Relaxed crystal structures

BaPtSi (I41md), relaxed in PBE:
{"group": "I4_1md", "cell": {"a": 4.618, "c": 14.191}, "sites": [["Ba", "4a", 0, 0, 0], ["Pt", "4a", 0, 0, 0.5883], ["Si", "4a", 0, 0, 0.4175]]}

CaPtSi (P213), relaxed in PBE:
{"group": "P2_13", "cell": {"a": 6.38}, "sites": [["Ca", "4a", 0.1259, 0.1259, 0.1259], ["Pt", "4a", 0.8294, 0.8294, 0.8294], ["Si", "4a", 0.4192, 0.4192, 0.4192]]}
